Relaxed point defects in HgCuInTe3 (I-42d)

Each is one defect in a periodic cell, named by the atoms that it adds and removes. Nearby atoms may have rearranged, and its site needn't be the most stable one. Unless it was free, the lattice is the bulk crystal's, which may come from another functional.

In in place of one Te atom (Cu16Hg16In17Te47, charge -2, atomic moments summing to 0.6 μB), loosely relaxed in r2SCAN:
96
Lattice="0 12.6525 0 12.6525 6.3262 0 3.1631 -3.1631 -19.1654" pbc="T T T"
Hg 15.779 9.515 -19.151
Hg 12.678 6.294 -19.143
Hg 9.411 9.721 -18.999
Hg 6.583 -0.123 -18.946
Te 10.963 1.521 -17.472
Te 4.554 1.487 -17.437
Te 14.427 4.832 -17.447
Te 8.004 4.861 -17.436
Te 10.966 7.698 -17.436
Te 4.642 7.79 -17.366
Te 14.279 11.215 -17.425
In 8.275 11.373 -17.244
In 6.263 3.164 -16.002
In 12.685 3.184 -15.977
In 12.617 9.43 -15.99
In 6.444 9.647 -16.027
Cu 3.146 0.005 -15.855
Cu 3.131 6.314 -15.881
Cu 9.488 6.284 -15.854
Cu 9.703 12.884 -15.682
Te 8.02 1.611 -14.354
Te 4.548 4.75 -14.373
Te 10.895 4.705 -14.368
Te 8.057 7.834 -14.365
Te 14.4 7.912 -14.363
Te 10.875 11.042 -14.371
Te 14.392 14.212 -14.372
Te 4.484 11.04 -14.345
Cu 9.501 3.147 -12.867
Cu 3.173 3.165 -12.881
Cu 9.458 9.436 -12.912
Cu 3.123 9.46 -12.857
In 6.337 6.299 -12.809
In 12.633 6.324 -12.818
In 6.261 12.602 -12.838
In 12.649 12.616 -12.805
Te 8.015 10.935 -11.361
Te 4.627 1.696 -11.322
Te 8.013 4.58 -11.306
Te 14.316 4.614 -11.315
Te 4.622 8.004 -11.331
Te 10.937 8.017 -11.323
Te 14.359 10.93 -11.31
Te 10.954 14.325 -11.32
Hg 3.144 0.003 -9.604
Hg 6.324 3.125 -9.556
Hg 3.17 6.319 -9.584
Hg 9.46 6.31 -9.6
Hg 6.319 9.483 -9.608
Hg 12.65 9.455 -9.585
Hg 9.469 12.627 -9.603
Hg 12.639 15.808 -9.569
Te 7.769 7.783 -7.853
Te 4.86 11.194 -7.864
Te 11.173 11.161 -7.858
Te 1.461 1.451 -7.831
Te 4.852 4.834 -7.833
Te 11.172 4.858 -7.84
Te 1.468 7.785 -7.849
Te 7.798 14.093 -7.825
In 3.154 9.51 -6.364
In 9.467 9.476 -6.356
In 3.155 3.144 -6.328
Cu 6.307 6.313 -6.295
Cu 12.637 6.311 -6.283
Cu 6.308 12.639 -6.281
Cu 12.645 12.623 -6.325
In 9.483 15.811 -6.341
Te 4.743 1.385 -4.777
Te 1.558 4.92 -4.802
Te 7.91 4.94 -4.801
Te 4.74 7.745 -4.829
Te 11.07 7.731 -4.802
Te 7.895 11.234 -4.798
Te 1.581 11.263 -4.781
Te 11.113 14.054 -4.827
Cu 3.143 6.376 -3.352
Cu 9.538 12.637 -3.361
Cu 9.503 6.338 -3.299
Cu 3.165 12.636 -3.259
In 6.331 3.181 -3.214
In 6.299 9.489 -3.199
In 12.666 9.462 -3.194
In 12.653 15.819 -3.212
Te 8.056 14.089 -1.852
Te 4.572 4.878 -1.842
Te 10.948 11.18 -1.758
Te 1.756 1.519 -1.728
Te 1.699 7.798 -1.741
Te 8.027 7.785 -1.749
Te 4.683 11.216 -1.714
Te 10.964 17.527 -1.74
Hg 6.218 6.32 -0.082
Hg 9.429 15.781 -0.075
Hg 3.138 9.566 -0.007
Hg 0.125 12.608 -0.032

In in place of one Cu atom (Cu15Hg16In17Te48, charge +2), loosely relaxed in r2SCAN:
96
Lattice="0 12.6525 0 12.6525 6.3262 0 3.1631 -3.1631 -19.1654" pbc="T T T"
Te 4.62 1.464 -17.452
Te 14.344 4.861 -17.468
Te 4.622 7.786 -17.46
Te 8.037 11.197 -17.459
Te 14.346 11.182 -17.459
Te 10.931 1.449 -17.444
Te 8.022 4.86 -17.446
Te 10.945 7.787 -17.435
In 6.332 3.15 -15.983
In 12.58 3.228 -16.04
In 6.398 9.416 -16.042
In 12.647 9.492 -15.978
Cu 3.088 0.038 -15.936
Cu 3.207 6.273 -15.934
Cu 9.466 6.324 -15.898
Cu 9.465 12.648 -15.878
Te 4.671 11.184 -14.498
Te 14.314 14.126 -14.494
Te 8.108 1.601 -14.385
Te 4.571 4.731 -14.398
Te 10.87 4.76 -14.39
Te 8.113 7.913 -14.376
Te 14.423 7.93 -14.386
Te 10.876 11.071 -14.399
Cu 3.182 3.177 -12.895
Cu 9.502 3.185 -12.886
In 6.383 6.262 -12.881
In 12.603 6.395 -12.879
Cu 9.512 9.502 -12.886
In 3.168 9.49 -12.832
In 6.395 0.072 -12.745
In 12.589 12.585 -12.745
Te 4.631 1.725 -11.326
Te 8.038 4.615 -11.319
Te 10.943 8.035 -11.317
Te 14.35 10.922 -11.332
Te 8.045 10.953 -11.332
Te 10.933 14.345 -11.33
Te 14.223 4.748 -11.18
Te 4.755 7.894 -11.179
Hg 6.353 3.156 -9.555
Hg 9.486 6.326 -9.577
Hg 12.642 9.476 -9.554
Hg 3.267 0.113 -9.478
Hg 3.05 6.204 -9.474
Hg 6.45 9.582 -9.475
Hg 9.483 12.649 -9.535
Hg 12.533 15.694 -9.471
Te 1.453 1.471 -7.811
Te 4.867 4.832 -7.823
Te 11.166 4.861 -7.823
Te 1.466 7.79 -7.798
Te 7.801 7.77 -7.811
Te 4.855 11.171 -7.811
Te 11.19 11.176 -7.828
Te 7.783 14.109 -7.816
In 3.158 3.159 -6.31
Cu 6.307 6.308 -6.277
Cu 12.639 6.308 -6.278
In 3.159 9.49 -6.298
In 9.489 9.489 -6.321
Cu 6.312 12.636 -6.273
Cu 12.644 12.634 -6.274
In 9.474 15.815 -6.32
Te 4.757 1.397 -4.783
Te 1.582 4.937 -4.773
Te 7.905 4.943 -4.776
Te 4.759 7.725 -4.784
Te 11.085 7.725 -4.789
Te 1.579 11.267 -4.776
Te 7.91 11.265 -4.777
Te 11.082 14.052 -4.792
Cu 3.18 6.34 -3.301
Cu 9.504 6.347 -3.302
Cu 3.18 12.663 -3.299
Cu 9.506 12.67 -3.302
In 6.328 3.168 -3.219
In 6.334 9.494 -3.217
In 12.657 9.489 -3.219
In 12.653 15.817 -3.221
Te 1.709 1.461 -1.755
Te 4.621 4.861 -1.751
Te 1.706 7.79 -1.759
Te 8.031 7.789 -1.751
Te 4.626 11.186 -1.751
Te 10.951 11.188 -1.757
Te 8.034 14.119 -1.756
Te 10.946 17.515 -1.755
Hg 12.654 6.326 -0.051
Hg 3.154 3.167 -0.032
Hg 6.321 6.327 -0.035
Hg 3.171 9.478 -0.036
Hg 9.465 9.516 -0.036
Hg 6.339 12.646 -0.038
Hg 12.655 12.654 -0.045
Hg 9.481 15.826 -0.031

In in place of one Hg atom (Cu16Hg15In17Te48, charge +1), relaxed in r2SCAN:
96
Lattice="0 12.6525 0 12.6525 6.3262 0 3.1631 -3.1631 -19.1654" pbc="T T T"
Hg 3.165 3.159 -19.162
Hg 6.357 0.042 -19.119
Hg 12.607 12.622 -19.121
Te 14.34 4.845 -17.46
Te 4.617 1.462 -17.41
Te 10.93 1.468 -17.419
Te 8.007 4.868 -17.423
Te 4.63 7.801 -17.449
Te 10.96 7.777 -17.407
Te 8.039 11.175 -17.432
Te 14.348 11.181 -17.426
Cu 3.144 -0.019 -15.876
In 12.641 3.127 -15.91
In 6.325 3.159 -15.922
Cu 3.14 6.329 -15.882
Cu 9.465 6.32 -15.865
In 6.341 9.518 -15.909
In 12.657 9.484 -15.92
Cu 9.466 12.646 -15.864
Te 8.097 1.586 -14.362
Te 4.565 4.77 -14.388
Te 10.898 4.759 -14.384
Te 8.09 7.91 -14.366
Te 14.426 7.898 -14.371
Te 4.56 11.085 -14.371
Te 10.893 11.084 -14.378
Te 14.43 14.232 -14.36
Cu 3.183 3.181 -12.892
Cu 9.512 3.181 -12.883
Cu 3.183 9.502 -12.874
Cu 9.507 9.505 -12.884
In 6.335 0.007 -12.789
In 6.327 6.327 -12.79
In 12.659 6.326 -12.791
In 12.654 12.648 -12.788
Te 4.63 1.708 -11.329
Te 8.028 4.619 -11.33
Te 14.353 4.616 -11.323
Te 4.629 8.027 -11.318
Te 10.954 8.028 -11.33
Te 8.027 10.944 -11.326
Te 14.356 10.941 -11.327
Te 10.954 14.354 -11.323
Hg 3.158 0.004 -9.593
Hg 6.336 3.153 -9.582
Hg 3.16 6.322 -9.584
Hg 9.483 6.33 -9.593
Hg 6.336 9.48 -9.579
Hg 12.656 9.479 -9.585
Hg 9.481 12.655 -9.586
Hg 12.66 15.798 -9.578
Te 11.188 4.854 -7.857
Te 4.863 11.186 -7.854
Te 11.187 11.18 -7.852
Te 1.458 1.455 -7.839
Te 4.865 4.85 -7.846
Te 1.46 7.776 -7.832
Te 7.785 7.778 -7.835
Te 7.784 14.109 -7.832
In 3.16 3.158 -6.369
In 9.482 3.17 -6.372
In 3.168 9.486 -6.374
In 9.477 9.495 -6.371
Cu 6.314 6.306 -6.281
Cu 12.633 6.312 -6.296
Cu 6.307 12.64 -6.284
Cu 12.634 12.636 -6.283
Te 4.736 1.397 -4.783
Te 1.585 4.925 -4.788
Te 7.92 4.931 -4.776
Te 4.749 7.727 -4.798
Te 11.071 7.726 -4.803
Te 1.586 11.262 -4.802
Te 7.914 11.266 -4.789
Te 11.075 14.067 -4.797
Cu 3.177 6.335 -3.308
Cu 9.511 6.347 -3.293
In 12.628 9.5 -3.25
Cu 3.168 12.643 -3.292
Cu 9.508 12.672 -3.306
In 12.688 15.807 -3.253
In 6.328 3.164 -3.232
In 6.334 9.49 -3.245
Te 4.619 4.855 -1.75
Te 8.037 14.122 -1.753
Te 1.695 1.463 -1.718
Te 1.697 7.775 -1.75
Te 8.017 7.779 -1.749
Te 4.644 11.191 -1.748
Te 10.958 11.198 -1.748
Te 10.968 17.513 -1.715
Hg 3.193 9.462 -0.054
Hg 9.439 9.527 -0.051
In 0.004 0 -0.004
Hg 6.303 6.334 -0.005
Hg 6.357 12.638 -0.005

Cu in place of one Hg atom (Cu37Hg35In36Te108, charge -1), relaxed in r2SCAN:
216
Lattice="18.9787 0 0 0 18.9787 0 9.4894 9.4894 19.1654" pbc="T T T"
Hg 6.339 0.016 0.01
Hg 3.178 3.181 -0.002
Hg 9.48 3.204 -0.002
Hg 15.792 3.198 0.008
Hg 3.193 9.503 0.003
Cu 9.492 9.494 -0.002
Hg 15.774 9.494 0.008
Hg 3.172 15.794 0.017
Hg 15.787 15.81 0
Hg 12.644 18.976 0.009
Hg 12.578 6.433 0.085
Hg 6.411 12.551 0.081
Te 11.032 8.184 1.613
Te 7.945 10.796 1.614
Te 4.867 1.71 1.745
Te 11.174 1.707 1.732
Te 17.499 1.705 1.729
Te 1.457 4.634 1.731
Te 7.792 4.663 1.732
Te 14.091 4.662 1.734
Te 4.877 8.006 1.717
Te 17.503 8.035 1.733
Te 1.47 10.961 1.734
Te 14.087 10.979 1.721
Te 4.888 14.319 1.724
Te 11.177 14.317 1.726
Te 17.509 14.356 1.731
Te 1.469 17.285 1.734
Te 7.8 17.273 1.734
Te 14.101 17.273 1.749
In 3.163 6.336 3.211
In 15.806 6.339 3.221
In 9.518 6.388 3.164
Cu 6.376 9.494 3.21
Cu 12.585 9.481 3.217
In 9.46 12.589 3.165
In 3.173 12.655 3.225
In 15.806 12.651 3.207
In 3.171 18.981 3.226
In 9.489 18.979 3.22
In 15.804 18.984 3.218
Cu 6.349 3.196 3.278
Cu 12.623 3.195 3.276
Cu 18.952 3.19 3.278
Cu 18.961 9.515 3.28
Cu 6.35 15.778 3.277
Cu 12.606 15.781 3.277
Cu 18.956 15.833 3.283
Te 14.021 7.935 4.746
Te 4.96 11.05 4.746
Te 4.924 4.746 4.78
Te 11.241 4.773 4.765
Te 17.568 4.754 4.788
Te 7.73 7.917 4.767
Te 20.38 7.93 4.772
Te 11.25 11.066 4.773
Te 17.567 11.071 4.786
Te 7.738 14.203 4.767
Te 14.049 14.239 4.778
Te 20.373 14.243 4.775
Te 4.938 17.375 4.769
Te 11.248 17.385 4.782
Te 17.568 17.4 4.787
Te 7.728 20.572 4.78
Te 14.041 20.581 4.769
Te 20.375 20.577 4.769
Cu 6.341 6.336 6.247
Cu 12.659 6.344 6.244
Cu 12.658 18.983 6.249
In 9.492 3.179 6.348
Cu 18.988 6.343 6.255
In 3.189 9.493 6.34
In 9.492 9.485 6.349
In 15.795 9.479 6.346
Cu 6.339 12.627 6.255
Cu 12.659 12.645 6.253
Cu 18.994 12.636 6.265
In 9.486 15.793 6.349
Cu 6.342 18.964 6.252
Cu 18.992 18.98 6.252
In 3.164 3.16 6.358
In 15.808 3.161 6.359
In 3.169 15.808 6.353
In 15.81 15.809 6.362
Te 7.79 4.873 7.837
Te 14.108 4.872 7.831
Te 20.445 4.875 7.832
Te 4.873 7.78 7.832
Te 11.192 7.78 7.835
Te 17.51 7.785 7.831
Te 7.797 11.186 7.845
Te 14.111 11.19 7.839
Te 20.461 11.186 7.834
Te 4.873 14.097 7.826
Te 11.197 14.101 7.835
Te 17.521 14.101 7.829
Te 7.798 17.509 7.835
Te 14.11 17.52 7.835
Te 20.448 17.519 7.83
Te 4.873 20.427 7.826
Te 11.188 20.437 7.824
Te 17.517 20.43 7.826
Hg 9.493 6.328 9.592
Hg 15.814 6.319 9.586
Hg 22.148 6.332 9.59
Hg 6.321 9.493 9.586
Hg 12.639 9.49 9.585
Hg 18.974 9.493 9.576
Hg 9.489 12.655 9.592
Hg 15.809 12.655 9.584
Hg 22.14 12.666 9.59
Hg 6.314 15.819 9.579
Hg 12.643 15.817 9.585
Hg 18.969 15.82 9.573
Hg 9.492 18.982 9.588
Hg 15.814 18.977 9.584
Hg 22.144 18.985 9.583
Hg 6.322 22.147 9.578
Hg 12.644 22.144 9.577
Hg 18.976 22.142 9.569
Te 8.025 8.024 11.336
Te 14.352 8.025 11.325
Te 20.674 8.024 11.331
Te 10.947 10.952 11.344
Te 17.291 10.968 11.328
Te 23.6 10.954 11.335
Te 8.027 14.358 11.33
Te 14.357 14.356 11.332
Te 20.674 14.361 11.329
Te 10.955 17.282 11.342
Te 17.277 17.276 11.328
Te 23.594 17.275 11.334
Te 8.018 20.675 11.332
Te 14.354 20.681 11.324
Te 20.676 20.679 11.323
Te 10.945 23.599 11.338
Te 17.279 23.599 11.329
Te 23.598 23.597 11.335
In 12.657 12.654 12.818
In 18.974 12.676 12.832
In 25.307 12.656 12.815
In 12.672 18.975 12.826
In 18.98 18.977 12.815
In 25.289 18.982 12.821
In 12.655 25.302 12.813
In 18.987 25.289 12.821
In 25.306 25.297 12.815
Cu 9.487 9.476 12.918
Cu 15.839 9.48 12.879
Cu 22.13 9.488 12.907
Cu 9.494 15.805 12.914
Cu 15.832 15.8 12.913
Cu 22.128 15.811 12.918
Cu 9.483 22.126 12.916
Cu 15.827 22.125 12.905
Cu 22.129 22.126 12.916
Te 11.079 8.084 14.395
Te 17.398 8.079 14.379
Te 23.717 8.082 14.381
Te 7.902 10.887 14.391
Te 14.251 10.883 14.372
Te 20.556 10.894 14.387
Te 11.09 14.422 14.399
Te 17.417 14.446 14.424
Te 23.722 14.416 14.39
Te 7.904 17.219 14.382
Te 14.27 17.223 14.396
Te 20.556 17.22 14.393
Te 11.083 20.739 14.391
Te 17.404 20.734 14.391
Te 23.695 20.726 14.405
Te 7.894 23.529 14.394
Te 14.244 23.539 14.377
Te 20.556 23.521 14.403
Cu 12.691 9.472 15.883
Cu 18.98 9.476 15.87
Cu 25.281 9.489 15.881
In 15.823 12.653 15.948
Cu 12.697 15.83 15.89
Cu 25.276 15.855 15.887
Cu 12.695 22.116 15.887
Cu 19.011 22.091 15.909
Cu 25.272 22.123 15.889
In 9.493 12.655 15.954
In 22.133 12.66 15.965
Cu 18.971 15.889 15.953
In 15.877 18.949 16.003
In 9.492 18.977 15.955
In 22.08 19.004 16.007
In 9.485 25.294 15.952
In 15.827 25.29 15.963
In 22.14 25.296 15.954
Te 11.21 10.954 17.422
Te 17.53 10.955 17.427
Te 23.839 10.956 17.438
Te 14.151 14.367 17.442
Te 20.458 14.38 17.447
Te 26.759 14.363 17.419
Te 11.205 17.285 17.43
Te 23.81 17.282 17.44
Te 14.155 20.676 17.437
Te 26.762 20.67 17.435
Te 11.207 23.597 17.417
Te 17.512 23.571 17.433
Te 23.815 23.582 17.443
Te 14.13 26.993 17.446
Te 20.44 26.994 17.433
Te 26.76 26.997 17.432
Te 20.281 20.531 17.542
Te 17.671 17.433 17.554
Hg 15.92 15.892 19.086
Hg 22.028 22.071 19.08
Hg 9.491 9.499 19.158
Hg 28.459 15.831 19.157
Hg 9.494 22.148 19.157
Hg 18.974 25.269 19.16

One Cu vacancy (Cu35Hg36In36Te108, charge -1), relaxed in r2SCAN:
215
Lattice="18.9787 0 0 0 18.9787 0 9.4894 9.4894 19.1654" pbc="T T T"
Hg 6.319 0.018 -0.001
Hg 18.969 0.016 0.032
Hg 15.835 3.133 0.029
Hg 3.161 3.162 0.013
Hg 9.49 3.162 0.004
Hg 0.014 6.331 0.009
Hg 6.325 6.336 -0.002
Hg 12.66 6.324 0.003
Hg 3.149 9.503 -0.001
Hg 9.484 9.488 0.003
Hg 15.812 9.482 0.004
Hg 12.649 12.662 0.004
Hg 9.476 15.817 -0.002
Hg 15.801 15.822 0.007
Hg 3.131 15.853 0.02
Te 4.862 1.708 1.748
Te 11.188 1.703 1.747
Te 7.796 4.639 1.74
Te 14.127 4.628 1.745
Te 4.852 8.033 1.732
Te 11.193 8.03 1.74
Te 17.513 8.028 1.747
Te 1.459 10.967 1.742
Te 7.786 10.968 1.732
Te 14.122 10.962 1.738
Te 4.844 14.362 1.737
Te 11.179 14.36 1.741
Te 17.506 14.353 1.736
Te 7.79 17.293 1.739
Te 14.108 17.289 1.737
Te 17.52 1.701 1.785
Te 1.47 4.63 1.753
Te 1.461 17.302 1.769
In 3.165 6.335 3.236
In 9.497 6.332 3.233
In 15.828 6.319 3.243
In 3.149 12.671 3.242
In 9.484 12.662 3.231
In 15.807 12.665 3.238
In 9.485 18.989 3.239
Cu 19.044 3.144 3.343
Cu 6.317 3.192 3.297
Cu 12.679 3.151 3.304
Cu 6.304 9.518 3.28
Cu 12.655 9.507 3.294
Cu 18.963 9.516 3.3
Cu 6.293 15.849 3.282
Cu 12.637 15.841 3.293
Cu 18.922 15.844 3.3
In 15.839 18.929 3.263
In 3.135 19.039 3.271
Te 11.257 4.731 4.787
Te 17.585 4.727 4.804
Te 4.936 4.766 4.801
Te 7.722 7.927 4.776
Te 14.051 7.913 4.788
Te 20.368 7.916 4.791
Te 4.916 11.072 4.791
Te 11.246 11.067 4.792
Te 17.577 11.087 4.804
Te 14.026 14.234 4.791
Te 7.715 14.257 4.776
Te 20.369 14.265 4.795
Te 4.909 17.407 4.795
Te 11.252 17.406 4.804
Te 17.598 17.42 4.84
Te 7.711 20.573 4.795
Te 14.068 20.554 4.798
Te 20.355 20.531 4.866
In 3.151 3.156 6.324
Cu 6.359 6.339 6.284
Cu 12.669 6.306 6.275
Cu 19.004 6.297 6.293
Cu 6.344 12.649 6.261
Cu 12.652 12.636 6.288
Cu 18.971 12.698 6.296
In 15.829 15.821 6.312
Cu 6.29 18.999 6.294
Cu 12.699 18.958 6.304
In 9.49 3.154 6.365
In 3.156 9.485 6.366
In 9.488 9.481 6.366
In 15.819 9.486 6.364
In 9.484 15.817 6.365
In 22.137 15.829 6.402
In 15.83 22.118 6.401
Te 20.391 17.563 7.74
Te 17.578 20.378 7.732
Te 7.795 4.859 7.849
Te 14.12 4.861 7.848
Te 4.864 7.779 7.84
Te 11.194 7.771 7.833
Te 17.52 7.773 7.833
Te 7.794 11.19 7.842
Te 20.441 11.204 7.836
Te 4.876 14.099 7.833
Te 11.188 14.112 7.842
Te 7.779 17.524 7.834
Te 11.201 20.428 7.835
Te 20.443 4.836 7.855
Te 14.123 11.19 7.851
Te 17.517 14.148 7.853
Te 14.158 17.514 7.853
Te 4.829 20.436 7.852
Hg 19.068 15.885 9.538
Hg 22.068 18.892 9.535
Hg 15.885 19.074 9.533
Hg 18.886 22.073 9.527
Hg 9.491 6.323 9.589
Hg 15.819 6.324 9.591
Hg 22.134 6.3 9.577
Hg 6.312 9.491 9.579
Hg 12.648 9.484 9.576
Hg 18.973 9.493 9.564
Hg 9.486 12.663 9.589
Hg 15.824 12.687 9.578
Hg 22.14 12.666 9.585
Hg 6.313 15.821 9.576
Hg 12.674 15.827 9.567
Hg 9.483 18.981 9.571
Hg 6.288 22.136 9.57
Hg 12.649 22.138 9.585
Te 8.025 8.026 11.322
Te 14.353 8.027 11.325
Te 20.678 8.022 11.31
Te 10.958 10.956 11.323
Te 17.283 10.962 11.313
Te 23.605 10.957 11.326
Te 8.023 14.357 11.325
Te 14.352 14.359 11.333
Te 20.678 14.358 11.321
Te 10.96 17.284 11.31
Te 17.29 17.291 11.283
Te 23.602 17.286 11.315
Te 8.015 20.677 11.311
Te 14.358 20.672 11.314
Te 20.664 20.667 11.279
Te 10.951 23.601 11.331
Te 17.288 23.599 11.317
Te 23.599 23.601 11.337
In 25.312 12.648 12.81
In 12.659 12.653 12.812
In 18.984 12.652 12.804
In 12.657 18.979 12.802
In 18.985 18.971 12.78
In 25.306 18.977 12.805
In 12.657 25.301 12.808
In 18.984 25.304 12.801
In 25.309 25.3 12.807
Cu 9.507 9.478 12.879
Cu 15.834 9.497 12.872
Cu 22.152 9.458 12.873
Cu 9.514 15.819 12.869
Cu 15.85 15.846 12.856
Cu 22.164 15.805 12.874
Cu 9.483 22.111 12.877
Cu 15.838 22.12 12.867
Cu 22.106 22.094 12.857
Te 11.071 8.08 14.38
Te 17.392 8.081 14.369
Te 23.724 8.077 14.381
Te 7.918 10.878 14.372
Te 14.24 10.881 14.373
Te 20.572 10.878 14.361
Te 11.07 14.412 14.376
Te 17.395 14.416 14.365
Te 23.729 14.408 14.38
Te 7.913 17.204 14.363
Te 14.25 17.217 14.359
Te 20.571 17.21 14.356
Te 11.066 20.732 14.374
Te 17.406 20.727 14.368
Te 23.71 20.733 14.369
Te 7.913 23.531 14.368
Te 14.245 23.529 14.359
Te 20.562 23.53 14.362
Cu 18.986 9.478 15.848
Cu 12.672 15.821 15.843
Cu 18.99 15.813 15.842
Cu 12.65 9.488 15.867
Cu 25.316 9.47 15.867
In 9.49 12.645 15.95
In 22.142 12.642 15.945
In 15.817 12.651 15.944
Cu 25.329 15.794 15.87
In 9.485 18.965 15.942
In 15.818 18.979 15.945
In 22.138 18.964 15.944
Cu 18.984 22.129 15.851
Cu 25.297 22.134 15.851
Cu 12.641 22.154 15.851
In 9.484 25.295 15.949
In 15.809 25.295 15.943
In 22.135 25.29 15.944
Te 11.192 10.947 17.432
Te 17.528 10.949 17.413
Te 23.857 10.949 17.421
Te 26.775 14.339 17.443
Te 14.114 14.352 17.424
Te 20.443 14.35 17.421
Te 11.202 17.273 17.414
Te 17.528 17.273 17.413
Te 23.853 17.267 17.416
Te 14.107 20.683 17.414
Te 20.445 20.672 17.426
Te 26.76 20.668 17.415
Te 11.196 23.608 17.429
Te 17.522 23.596 17.413
Te 23.847 23.598 17.419
Te 14.116 27.002 17.426
Te 20.441 27 17.421
Te 26.776 27.002 17.437
Hg 22.14 9.501 19.161
Hg 28.451 22.148 19.158
Hg 15.797 22.159 19.161
